Relaxed structures: C2/c Bi2Se3O10(11-1) on Fm-3m MgO(100)

1 cell of Bi2Se3O10(11-1) on 9 of MgO(100), with [1-10] along [011]; the film is strained by +2.1% and −3.2% in the plane and +0.8% along its normal. The learned potential PET-MAD placed the film on the substrate, for up to three pairs of terminations. DFT then relaxed up to 6 Å on each side of the interface, with the rest of the substrate held and the rest of the film rigid, and the same atoms of each slab alone.

The interface (16 Bi, 81 Mg, 161 O and 24 Se atoms), relaxed in r2SCAN+rVV10:
282
Lattice="-8.8772 0 0 -2.9591 -8.8772 0 0 0 56" pbc="T T F"
O -10.359 -7.398 7.394
O -7.4 -7.398 7.394
O -4.441 -7.398 7.394
Mg -8.88 -5.918 7.41
Mg -5.921 -5.918 7.41
Mg -2.962 -5.918 7.41
O -7.4 -4.439 7.394
O -4.441 -4.439 7.394
O -1.482 -4.439 7.394
Mg -8.88 -2.959 7.41
Mg -5.921 -2.959 7.41
Mg -2.962 -2.959 7.41
O -7.4 -1.48 7.394
O -4.441 -1.48 7.394
O -1.482 -1.48 7.394
Mg -5.921 0 7.41
Mg -2.962 0 7.41
Mg -0.003 0 7.41
Mg -10.359 -7.398 9.498
Mg -7.4 -7.398 9.498
Mg -4.441 -7.398 9.498
O -8.88 -5.919 9.517
O -5.921 -5.919 9.517
O -2.962 -5.919 9.517
Mg -7.4 -4.439 9.498
Mg -4.441 -4.439 9.498
Mg -1.482 -4.439 9.498
O -8.88 -2.96 9.517
O -5.921 -2.96 9.517
O -2.962 -2.96 9.517
Mg -7.4 -1.48 9.498
Mg -4.441 -1.48 9.498
Mg -1.482 -1.48 9.498
O -5.921 -0.001 9.517
O -2.962 -0.001 9.517
O -0.003 -0.001 9.517
O -10.358 -7.398 11.611
O -7.4 -7.398 11.611
O -4.44 -7.398 11.611
Mg -8.879 -5.918 11.593
Mg -5.92 -5.918 11.593
Mg -2.961 -5.918 11.593
O -7.4 -4.439 11.611
O -4.44 -4.439 11.611
O -1.481 -4.439 11.611
Mg -8.879 -2.959 11.593
Mg -5.92 -2.959 11.593
Mg -2.961 -2.959 11.593
O -7.4 -1.48 11.611
O -4.44 -1.48 11.611
O -1.481 -1.48 11.611
Mg -5.92 0 11.593
Mg -2.961 0 11.593
Mg -0.002 0 11.593
Mg -10.357 -7.398 13.693
Mg -7.398 -7.398 13.693
Mg -4.439 -7.398 13.693
O -8.877 -5.918 13.693
O -5.918 -5.918 13.693
O -2.959 -5.918 13.693
Mg -7.398 -4.439 13.693
Mg -4.439 -4.439 13.693
Mg -1.48 -4.439 13.693
O -8.877 -2.959 13.693
O -5.918 -2.959 13.693
O -2.959 -2.959 13.693
Mg -7.398 -1.48 13.693
Mg -4.439 -1.48 13.693
Mg -1.48 -1.48 13.693
O -5.918 0 13.693
O -2.959 0 13.693
O 0 0 13.693
O -10.357 -7.398 15.786
O -7.398 -7.398 15.786
O -4.439 -7.398 15.786
Mg -8.877 -5.918 15.786
Mg -5.918 -5.918 15.786
Mg -2.959 -5.918 15.786
O -7.398 -4.439 15.786
O -4.439 -4.439 15.786
O -1.48 -4.439 15.786
Mg -8.877 -2.959 15.786
Mg -5.918 -2.959 15.786
Mg -2.959 -2.959 15.786
O -7.398 -1.48 15.786
O -4.439 -1.48 15.786
O -1.48 -1.48 15.786
Mg -5.918 0 15.786
Mg -2.959 0 15.786
Mg 0 0 15.786
Mg -10.357 -7.398 17.878
Mg -7.398 -7.398 17.878
Mg -4.439 -7.398 17.878
O -8.877 -5.918 17.878
O -5.918 -5.918 17.878
O -2.959 -5.918 17.878
Mg -7.398 -4.439 17.878
Mg -4.439 -4.439 17.878
Mg -1.48 -4.439 17.878
O -8.877 -2.959 17.878
O -5.918 -2.959 17.878
O -2.959 -2.959 17.878
Mg -7.398 -1.48 17.878
Mg -4.439 -1.48 17.878
Mg -1.48 -1.48 17.878
O -5.918 0 17.878
O -2.959 0 17.878
O 0 0 17.878
Mg -8.879 -8.876 19.975
Mg -5.911 -8.875 19.979
O -10.353 -7.411 19.98
O -7.396 -7.41 19.985
O -4.444 -7.407 19.983
Mg -8.88 -5.928 19.983
Mg -5.921 -5.928 19.986
Mg -2.957 -5.928 19.975
O -7.402 -4.441 19.977
O -4.436 -4.437 19.973
O -1.482 -4.433 19.983
Mg -8.883 -2.951 19.991
Mg -5.928 -2.965 19.963
Mg -2.951 -2.961 19.977
O -7.398 -1.478 19.982
O -4.435 -1.48 19.959
O -1.488 -1.48 19.992
Mg -0.008 -0.005 19.991
O -2.953 -5.922 22.031
O -5.894 -2.946 22.037
Mg -4.429 -1.468 21.981
O -2.967 -8.876 22.099
Mg -10.339 -7.432 22.087
Mg -7.393 -7.416 22.126
Mg -4.455 -7.418 22.104
O -8.886 -5.937 22.067
O -5.917 -5.923 22.074
Mg -7.425 -4.473 22.062
Mg -4.434 -4.456 22.059
Mg -10.347 -4.425 22.086
O -8.884 -2.956 22.093
O -2.993 -2.934 22.128
Mg -7.423 -1.458 22.098
O -5.889 -0.037 22.112
O -2.984 -0.031 22.14
Mg -1.486 -1.47 22.156
Mg -2.898 -5.975 24.014
Mg -6.019 -3.015 23.984
O -7.395 -4.464 24.135
O -10.349 -7.391 24.201
O -7.413 -7.416 24.19
O -4.413 -7.346 24.181
Mg -8.877 -5.917 24.186
O -1.496 -4.473 24.162
O -4.449 -4.427 24.165
O -7.354 -1.484 24.16
Mg -11.825 -8.876 24.328
Mg -8.916 -8.835 24.329
Mg -5.95 -5.922 24.253
Mg -8.874 -2.985 24.277
Mg -2.913 -2.996 24.285
O -1.528 -1.47 24.268
Mg -5.851 -8.782 24.392
O -4.554 -1.65 24.784
O -8.641 -2.876 26.306
Se -3.731 -5.261 26.369
O -5.936 -8.209 26.495
O -8.848 -0.104 26.509
O -5.407 -5.223 26.623
O -8.703 -8.613 26.74
O -3.378 -3.591 26.668
Bi -5.325 -2.525 26.741
Se -9.278 -1.669 27.209
Se -7.193 -8.545 27.465
O -9.351 -5.848 27.572
O -3.309 -5.995 27.903
O -4.038 -1.259 27.985
Bi -10.806 -7.838 28.237
O -7.896 -1.504 28.336
O -7.218 -7.633 28.816
Se -9.158 -5.197 29.064
O -5.278 -3.422 29.069
Bi -5.37 -5.872 29.226
O -9.807 -3.701 29.309
O -7.578 -4.889 29.459
O -3.84 -7.672 29.748
Se -3.817 -3.192 29.994
O -9.864 -6.295 30.095
O -0.958 -1.328 30.206
Bi -7.92 -2.417 30.35
O -6.921 -0.336 30.506
O -3.822 -4.805 30.582
Se -4.496 -8.803 30.924
O -4.443 -2.283 31.286
O -5.935 -6.562 31.363
Se -8.801 -8.867 31.787
O -3.412 -8.442 32.195
Bi -2.478 -6.374 32.293
O -6.29 -4.113 32.346
O -9.129 -2.372 32.446
O -9.597 -7.656 32.67
Se -6.301 -5.765 32.806
O -2.578 -3.737 32.827
O -6.299 -1.265 32.908
O -9.276 -5.064 33.035
Se -9.889 -3.555 33.316
O -3.278 -0.732 33.263
Bi -4.783 -2.821 33.445
O -4.725 -5.824 33.583
O -2.401 -6.817 34.559
Bi -8.268 -0.944 34.703
Se -3.155 -0.206 34.821
O -9.757 -3.031 34.874
O -6.731 -7.576 35.101
O -6.748 -2.498 35.235
Se -9.706 -6.876 35.343
O -1.591 -0.024 35.32
O -6.413 -4.987 35.47
O -3.921 -1.388 35.687
O -9.717 -8.529 35.797
Bi -4.649 -6.267 35.848
O -3.711 -4.201 35.946
Se -7.202 -3.774 36.357
O -10.138 -6.065 36.77
O -8.642 -1.526 36.845
Se -2.69 -3.816 37.255
O -6.178 -3.391 37.663
O -3.138 -7.939 37.814
Bi -5.244 -1.323 37.761
O -5.977 -6.199 37.914
O -3.486 -2.605 38.138
O -8.303 -7.564 38.295
Se -9.068 -0.714 38.274
O -3.147 -5.091 38.376
O -3.165 -0.013 38.503
O -9.003 -4.558 38.731
Se -6.737 -7.382 38.784
Bi -10.508 -6.647 38.913
O -7.491 -0.773 39.051
O -5.167 -1.767 40.027
Bi -5.116 -4.77 40.172
O -6.605 -6.857 40.342
Se -8.88 -4.032 40.289
O -9.497 -2.525 40.569
O -3.596 -6.324 40.703
O -7.316 -3.85 40.788
Se -3.595 -1.826 40.811
O -3.261 -8.813 40.938
O -9.646 -5.215 41.156
O -3.606 -3.479 41.265
Bi -7.415 -1.216 41.317
O -9.436 -8.027 41.414
Se -4.05 -7.6 41.825
O -4.001 -1.042 42.243
O -5.522 -5.341 42.309
Se -8.407 -7.597 42.69
O -2.973 -7.205 43.085
Bi -2.078 -5.053 43.191
O -5.794 -2.95 43.433
O -8.779 -1.17 43.407
O -9.288 -6.478 43.637
Se -5.9 -4.61 43.775
O -5.931 -0.048 43.757
O -8.869 -3.835 43.931
O -2.2 -2.507 44.033
O -6.006 -8.06 44.326
Se -9.46 -2.35 44.359
O -4.317 -4.887 44.506
Bi -4.415 -1.516 44.575
Bi -10.679 -8.499 45.224
O -2.072 -5.372 45.445
Se -5.69 -7.822 45.922
O -9.18 -1.855 45.894
O -6.349 -1.17 45.954
O -4.021 -7.623 46.163
O -6.188 -6.306 46.412
O -4.942 -3.155 46.499
O -9.562 -7.268 46.686
Se -9.637 -5.58 46.683
Bi -4.023 -5.227 46.694
O -3.369 -0.2 46.718
Se -6.396 -2.415 47.25
O -1.772 -5.207 47.937
O -5.891 -1.684 48.59

The strained slab of C2/c Bi2Se3O10(11-1) alone (16 Bi, 80 O and 24 Se atoms), relaxed in r2SCAN+rVV10:
120
Lattice="-8.8772 0 0 -2.9591 -8.8772 0 0 0 36" pbc="T T F"
O -7.742 -2.507 6.53
Se -3.996 -5.358 7.147
O -5.629 -4.971 7.549
O -3.388 -3.84 7.526
Se -8.832 -2.16 7.714
O -8.956 -0.443 7.721
Bi -5.52 -2.687 7.83
O -6.421 -7.577 7.893
O -8.873 -8.836 8.301
O -3.6 -6.333 8.535
O -9.542 -5.86 8.651
O -3.727 -1.306 8.686
Se -7.281 -8.638 8.77
O -7.641 -2.371 9.044
Bi -11.034 -8.009 9.223
O -5.425 -3.327 9.948
Bi -5.628 -6.167 10.087
Se -9.342 -5.321 10.174
O -7.171 -8.077 10.329
O -9.899 -3.816 10.54
O -7.746 -5.153 10.597
O -4.062 -7.706 10.682
Se -3.89 -3.285 10.831
O -0.552 -1.205 10.804
O -10.075 -6.473 11.118
O -3.956 -4.903 11.316
Bi -7.808 -2.627 11.268
O -6.933 -0.47 11.369
Se -1.479 -0.143 11.772
O -4.461 -2.393 12.16
O -5.956 -6.69 12.28
Se -5.891 -0.078 12.662
O -3.461 -8.53 13.071
Bi -2.527 -6.462 13.168
O -6.34 -4.201 13.222
O -9.178 -2.46 13.322
O -9.646 -7.744 13.546
Se -6.351 -5.853 13.682
O -2.627 -3.825 13.702
O -6.348 -1.353 13.784
O -9.325 -5.151 13.91
O -3.327 -0.82 14.139
Se -9.938 -3.643 14.192
Bi -4.832 -2.909 14.321
O -4.774 -5.912 14.459
O -2.45 -6.905 15.435
Bi -8.317 -1.032 15.579
Se -3.204 -0.294 15.697
O -9.806 -3.119 15.75
O -6.78 -7.664 15.977
O -6.798 -2.586 16.111
Se -9.755 -6.964 16.219
O -1.641 -0.112 16.196
O -6.462 -5.075 16.346
O -3.97 -1.476 16.563
O -9.766 -8.617 16.673
Bi -4.698 -6.355 16.724
O -3.76 -4.288 16.822
Se -7.252 -3.862 17.233
O -10.187 -6.153 17.646
O -8.691 -1.614 17.721
Se -2.739 -3.904 18.131
O -6.227 -3.479 18.539
Bi -5.294 -1.411 18.637
O -3.188 -8.027 18.69
O -6.026 -6.287 18.79
O -3.535 -2.693 19.014
Se -9.117 -0.802 19.15
O -8.353 -7.652 19.171
O -3.196 -5.179 19.252
O -3.214 -0.101 19.379
O -9.052 -4.646 19.607
Se -6.786 -7.469 19.66
Bi -10.557 -6.735 19.789
O -7.54 -0.861 19.927
O -5.216 -1.855 20.903
Bi -5.165 -4.858 21.047
O -6.654 -6.945 21.218
Se -8.93 -4.12 21.165
O -9.546 -2.613 21.445
O -3.646 -6.412 21.579
O -7.366 -3.938 21.664
Se -3.644 -1.913 21.687
O -0.351 -0.024 21.814
O -9.695 -5.303 22.031
O -3.655 -3.567 22.141
Bi -7.464 -1.304 22.192
O -9.485 -8.115 22.29
Se -4.1 -7.688 22.701
O -4.051 -1.13 23.119
O -5.571 -5.429 23.185
Se -8.456 -7.685 23.566
O -3.023 -7.293 23.961
Bi -2.127 -5.141 24.067
O -5.844 -3.038 24.309
O -8.828 -1.258 24.282
O -9.337 -6.566 24.512
O -5.98 -0.136 24.633
Se -5.95 -4.697 24.65
O -8.918 -3.923 24.807
O -2.25 -2.595 24.909
O -6.055 -8.148 25.202
Se -9.509 -2.438 25.235
O -4.366 -4.975 25.382
Bi -4.465 -1.604 25.451
Bi -10.729 -8.587 26.1
O -2.121 -5.46 26.321
Se -5.739 -7.91 26.798
O -9.23 -1.943 26.77
O -6.398 -1.258 26.83
O -4.07 -7.711 27.038
O -6.238 -6.394 27.288
O -4.991 -3.242 27.375
O -9.611 -7.356 27.562
Se -9.686 -5.668 27.559
Bi -4.072 -5.315 27.57
O -3.419 -0.288 27.594
Se -6.446 -2.503 28.126
O -1.821 -5.295 28.813
O -5.941 -1.772 29.465

The interface (16 Bi, 81 Mg, 161 O and 24 Se atoms), relaxed in r2SCAN+rVV10:
282
Lattice="-8.8772 0 0 -2.9591 -8.8772 0 0 0 56" pbc="T T F"
O -10.359 -7.398 7.377
O -7.4 -7.398 7.377
O -4.441 -7.398 7.377
Mg -8.88 -5.918 7.393
Mg -5.921 -5.918 7.393
Mg -2.962 -5.918 7.393
O -7.4 -4.439 7.377
O -4.441 -4.439 7.377
O -1.482 -4.439 7.377
Mg -8.88 -2.959 7.393
Mg -5.921 -2.959 7.393
Mg -2.962 -2.959 7.393
O -7.4 -1.48 7.377
O -4.441 -1.48 7.377
O -1.482 -1.48 7.377
Mg -5.921 0 7.393
Mg -2.962 0 7.393
Mg -0.003 0 7.393
Mg -10.359 -7.398 9.481
Mg -7.4 -7.398 9.481
Mg -4.441 -7.398 9.481
O -8.88 -5.919 9.5
O -5.921 -5.919 9.5
O -2.962 -5.919 9.5
Mg -7.4 -4.439 9.481
Mg -4.441 -4.439 9.481
Mg -1.482 -4.439 9.481
O -8.88 -2.96 9.5
O -5.921 -2.96 9.5
O -2.962 -2.96 9.5
Mg -7.4 -1.48 9.481
Mg -4.441 -1.48 9.481
Mg -1.482 -1.48 9.481
O -5.921 -0.001 9.5
O -2.962 -0.001 9.5
O -0.003 -0.001 9.5
O -10.358 -7.398 11.593
O -7.4 -7.398 11.593
O -4.44 -7.398 11.593
Mg -8.879 -5.918 11.576
Mg -5.92 -5.918 11.576
Mg -2.961 -5.918 11.576
O -7.4 -4.439 11.593
O -4.44 -4.439 11.593
O -1.481 -4.439 11.593
Mg -8.879 -2.959 11.576
Mg -5.92 -2.959 11.576
Mg -2.961 -2.959 11.576
O -7.4 -1.48 11.593
O -4.44 -1.48 11.593
O -1.481 -1.48 11.593
Mg -5.92 0 11.576
Mg -2.961 0 11.576
Mg -0.002 0 11.576
Mg -10.357 -7.398 13.676
Mg -7.398 -7.398 13.676
Mg -4.439 -7.398 13.676
O -8.877 -5.918 13.676
O -5.918 -5.918 13.676
O -2.959 -5.918 13.676
Mg -7.398 -4.439 13.676
Mg -4.439 -4.439 13.676
Mg -1.48 -4.439 13.676
O -8.877 -2.959 13.676
O -5.918 -2.959 13.676
O -2.959 -2.959 13.676
Mg -7.398 -1.48 13.676
Mg -4.439 -1.48 13.676
Mg -1.48 -1.48 13.676
O -5.918 0 13.676
O -2.959 0 13.676
O 0 0 13.676
O -10.357 -7.398 15.768
O -7.398 -7.398 15.768
O -4.439 -7.398 15.768
Mg -8.877 -5.918 15.768
Mg -5.918 -5.918 15.768
Mg -2.959 -5.918 15.768
O -7.398 -4.439 15.768
O -4.439 -4.439 15.768
O -1.48 -4.439 15.768
Mg -8.877 -2.959 15.768
Mg -5.918 -2.959 15.768
Mg -2.959 -2.959 15.768
O -7.398 -1.48 15.768
O -4.439 -1.48 15.768
O -1.48 -1.48 15.768
Mg -5.918 0 15.768
Mg -2.959 0 15.768
Mg 0 0 15.768
Mg -10.357 -7.398 17.86
Mg -7.398 -7.398 17.86
Mg -4.439 -7.398 17.86
O -8.877 -5.918 17.86
O -5.918 -5.918 17.86
O -2.959 -5.918 17.86
Mg -7.398 -4.439 17.86
Mg -4.439 -4.439 17.86
Mg -1.48 -4.439 17.86
O -8.877 -2.959 17.86
O -5.918 -2.959 17.86
O -2.959 -2.959 17.86
Mg -7.398 -1.48 17.86
Mg -4.439 -1.48 17.86
Mg -1.48 -1.48 17.86
O -5.918 0 17.86
O -2.959 0 17.86
O 0 0 17.86
Mg -2.964 -2.962 19.945
O -1.48 -1.477 19.945
Mg -11.83 -8.874 19.956
Mg -5.925 -8.87 19.959
O -10.359 -7.403 19.962
O -7.399 -7.4 19.966
O -4.441 -7.402 19.959
Mg -8.877 -5.917 19.965
Mg -5.927 -5.919 19.961
Mg -2.959 -5.919 19.957
O -7.403 -4.433 19.967
O -4.444 -4.437 19.953
O -1.478 -4.435 19.955
Mg -8.873 -2.962 19.959
Mg -5.924 -2.955 19.968
O -7.402 -1.48 19.969
O -4.438 -1.475 19.964
Mg -5.92 0 19.968
O -5.924 -5.925 22.049
O -2.964 -5.915 22.028
Mg -4.47 -4.453 22.032
O -2.943 -2.945 22.023
Mg -1.478 -1.476 21.983
O -8.876 -8.873 22.072
Mg -10.343 -7.387 22.069
Mg -7.413 -7.378 22.088
Mg -4.444 -7.398 22.062
O -8.885 -5.91 22.057
Mg -10.337 -4.452 22.061
Mg -7.416 -4.438 22.095
O -5.917 -2.957 22.068
O -8.911 -2.937 22.096
Mg -7.395 -1.493 22.095
Mg -4.449 -1.46 22.074
O -2.936 -0.011 22.09
O -0.024 -0.023 22.075
Mg -3.034 -3.036 23.989
Mg -11.78 -8.855 24.137
O -10.383 -7.377 24.139
Mg -2.963 -5.926 24.093
O -4.437 -4.471 24.125
Mg -8.884 -8.854 24.198
Mg -5.952 -8.785 24.218
O -7.399 -7.356 24.189
O -4.414 -7.399 24.165
Mg -5.935 -5.888 24.15
O -7.412 -4.45 24.164
O -1.531 -4.419 24.178
Mg -5.927 -2.977 24.234
O -7.425 -1.478 24.175
O -4.36 -1.481 24.156
Mg -8.897 -5.918 24.3
Mg -8.843 -3.009 24.268
O -1.495 -1.499 24.575
O -5.861 -0.013 26.249
O -5.704 -2.878 26.286
O -5.743 -8.337 26.539
O -9.041 -6.07 26.737
Bi -2.404 -2.034 26.661
O -9.531 -3.449 26.885
Se -4.117 -8.041 27.12
Se -5.93 -1.477 27.073
O -0.958 -0.793 27.632
O -6.454 -5.483 27.651
Se -9.939 -4.937 27.676
Bi -7.586 -7.458 27.793
O -7.384 -1.415 27.805
O -4.664 -1.247 28.097
O -4.287 -7.227 28.569
O -2.53 -2.786 28.829
Se -5.601 -4.972 29.012
O -9.008 -4.749 29.079
O -6.444 -3.648 29.639
Bi -8.364 -2.543 29.558
O -9.11 -7.478 29.669
O -3.062 -0.249 29.726
Se -3.163 -1.919 30.142
O -11.429 -8.764 30.245
O -6.174 -6.177 30.187
O -6.276 -1.218 30.507
O -3.135 -5.699 30.586
Se -9.836 -8.59 30.663
Bi -4.665 -7.763 30.827
O -1.627 -1.972 30.996
O -8.175 -2.921 31.877
Bi -8.124 -5.925 32.022
Se -3.011 -5.187 32.139
O -9.613 -8.012 32.192
O -3.627 -3.68 32.419
O -6.604 -7.479 32.553
O -10.325 -5.005 32.638
Se -6.603 -2.98 32.661
O -3.31 -1.091 32.788
O -3.777 -6.369 33.006
O -6.614 -4.633 33.115
Bi -1.545 -2.371 33.167
O -0.607 -0.304 33.264
Se -7.058 -8.755 33.675
O -7.035 -2.169 34.088
O -8.498 -6.507 34.164
Se -11.423 -8.797 34.573
O -6.034 -8.372 34.981
Bi -5.1 -6.304 35.079
O -8.912 -4.043 35.133
O -2.874 -2.303 35.233
O -3.341 -7.586 35.457
Se -8.924 -5.695 35.592
O -5.2 -3.668 35.613
O -8.921 -1.195 35.694
O -3.021 -4.994 35.821
O -5.9 -0.662 36.049
Se -3.634 -3.485 36.102
Bi -7.405 -2.751 36.232
O -7.347 -5.754 36.369
O -5.023 -6.748 37.345
Bi -2.013 -0.874 37.49
Se -5.777 -0.136 37.607
O -3.502 -2.961 37.661
O -9.353 -7.506 37.888
O -9.37 -2.428 38.022
O -7.172 -8.832 38.106
Se -3.451 -6.807 38.129
O -9.035 -4.917 38.256
O -6.543 -1.319 38.474
O -3.462 -8.46 38.584
Bi -7.271 -6.197 38.635
O -6.333 -4.131 38.732
Se -9.824 -3.704 39.143
O -3.883 -5.995 39.556
O -2.387 -1.456 39.632
Se -5.312 -3.747 40.041
O -8.8 -3.321 40.449
Bi -7.867 -1.253 40.547
O -5.761 -7.87 40.601
O -8.599 -6.129 40.701
O -6.108 -2.536 40.925
O -10.925 -7.494 41.081
Se -2.812 -0.644 41.06
O -5.769 -5.021 41.162
O -8.746 -8.82 41.289
O -2.748 -4.489 41.517
Se -9.359 -7.312 41.57
Bi -4.253 -6.578 41.7
O -1.236 -0.703 41.837
Bi -7.728 -4.625 42.868
O -7.686 -1.648 42.893
O -9.226 -6.778 43.115
Se -2.614 -3.933 43.055
O -6.321 -6.234 43.319
O -3.316 -2.485 43.345
O -9.926 -3.754 43.5
Se -6.049 -1.782 43.495
O -5.782 -8.605 43.705
O -3.39 -5.159 43.919
O -6.097 -3.421 43.967
Bi -1.177 -1.079 44.248
O -3.067 -8.022 44.487
Se -6.642 -7.409 44.565
O -6.151 -0.997 45.029
O -8.134 -5.104 45.053
Se -10.922 -7.39 45.705
O -5.588 -6.849 45.743
Bi -4.465 -4.888 45.885
O -8.505 -2.546 45.988
O -2.437 -3.601 46.148
O -2.478 -0.915 46.176
Se -8.387 -4.23 46.47
O -3.035 -6.318 46.606
O -10.904 -8.639 46.858
Bi -6.734 -1.621 46.996
O -6.799 -4.033 47.082
Se -2.784 -2.265 47.1
O -4.449 -2.417 47.273
O -2.007 -2.259 48.5

The strained slab of C2/c Bi2Se3O10(11-1) alone (16 Bi, 80 O and 24 Se atoms), relaxed in r2SCAN+rVV10:
120
Lattice="-8.8772 0 0 -2.9591 -8.8772 0 0 0 38.4" pbc="T T F"
O -7.576 -1.623 7.602
O -5.099 -1.508 8.77
O -5.692 -8.76 8.96
Se -6.755 -1.648 8.974
Bi -2.797 -2.25 9.066
O -1.481 -4.053 9.288
O -9.53 -6.458 9.49
Se -4.115 -8.532 9.591
O -7.051 -2.995 9.9
O -7.085 -0.317 9.945
O -1.035 -1.326 10.083
Bi -8.08 -7.876 10.166
O -6.96 -5.907 10.337
Se -10.464 -5.334 10.39
O -4.401 -7.664 11.008
O -3.425 -2.88 11.016
Se -5.883 -5.361 11.494
O -9.44 -4.792 11.655
Bi -8.377 -2.843 11.818
O -9.094 -7.634 12.147
O -3.48 -0.475 12.093
O -6.716 -4.155 12.371
O -8.506 -0.122 12.543
Se -3.527 -2.119 12.562
O -6.205 -6.533 12.745
O -6.266 -1.428 12.725
O -3.292 -5.997 12.938
Se -9.904 -8.848 13
Bi -4.801 -8.145 13.181
O -1.892 -2.254 13.164
O -8.33 -3.196 14.22
Bi -8.279 -6.2 14.364
O -9.767 -8.287 14.535
Se -3.166 -5.462 14.482
O -3.782 -3.955 14.762
O -6.759 -7.754 14.896
O -10.479 -5.28 14.981
Se -6.758 -3.255 15.004
O -3.465 -1.366 15.131
O -3.932 -6.644 15.348
O -6.769 -4.908 15.458
Bi -1.7 -2.646 15.509
O -0.762 -0.579 15.607
Se -4.254 -0.153 16.018
O -7.19 -2.444 16.431
O -8.653 -6.782 16.506
Se -8.619 -0.195 16.916
O -6.188 -8.647 17.324
Bi -5.255 -6.579 17.422
O -9.067 -4.318 17.475
O -3.029 -2.578 17.575
O -3.496 -7.861 17.799
Se -9.078 -5.97 17.935
O -5.355 -3.943 17.956
O -9.076 -1.47 18.037
O -3.176 -5.269 18.164
Se -3.789 -3.76 18.445
O -6.055 -0.937 18.392
Bi -7.56 -3.026 18.574
O -7.502 -6.029 18.712
O -5.178 -7.023 19.688
Bi -2.168 -1.149 19.832
O -3.656 -3.236 20.003
Se -5.932 -0.411 19.95
O -9.508 -7.781 20.23
O -9.525 -2.703 20.364
O -4.368 -0.229 20.449
Se -3.606 -7.082 20.472
O -9.19 -5.192 20.599
O -6.698 -1.593 20.817
O -3.617 -8.735 20.926
Bi -7.425 -6.472 20.977
O -6.487 -4.406 21.075
Se -9.979 -3.979 21.486
O -4.038 -6.27 21.899
O -2.542 -1.731 21.974
Se -5.467 -4.021 22.384
O -8.955 -3.596 22.792
O -5.915 -8.145 22.944
Bi -8.021 -1.528 22.89
O -8.754 -6.404 23.044
O -6.263 -2.811 23.268
O -11.08 -7.769 23.424
Se -2.967 -0.919 23.403
O -5.924 -5.296 23.505
O -5.942 -0.218 23.632
Se -9.514 -7.587 23.913
O -2.903 -4.764 23.86
Bi -4.408 -6.852 24.043
O -1.391 -0.978 24.18
Bi -7.883 -4.9 25.21
O -7.841 -1.923 25.236
Se -2.769 -4.207 25.398
O -9.381 -7.053 25.458
O -6.476 -6.509 25.662
O -3.47 -2.76 25.688
O -10.081 -4.029 25.843
Se -6.204 -2.057 25.838
O -2.977 -0.003 26.048
O -3.545 -5.434 26.261
O -6.252 -3.696 26.309
Bi -1.331 -1.354 26.591
O -3.222 -8.297 26.829
Se -6.797 -7.684 26.907
O -8.289 -5.379 27.396
O -6.306 -1.272 27.372
Se -11.077 -7.665 28.048
O -5.742 -7.124 28.085
Bi -4.62 -5.163 28.227
O -8.66 -2.821 28.331
O -2.592 -3.876 28.491
O -2.633 -1.19 28.519
Se -8.542 -4.505 28.813
O -3.189 -6.593 28.949
O -8.1 -0.037 29.201
Bi -6.889 -1.896 29.339
O -6.954 -4.308 29.425
Se -2.938 -2.54 29.443
O -4.604 -2.692 29.615
O -2.162 -2.534 30.843
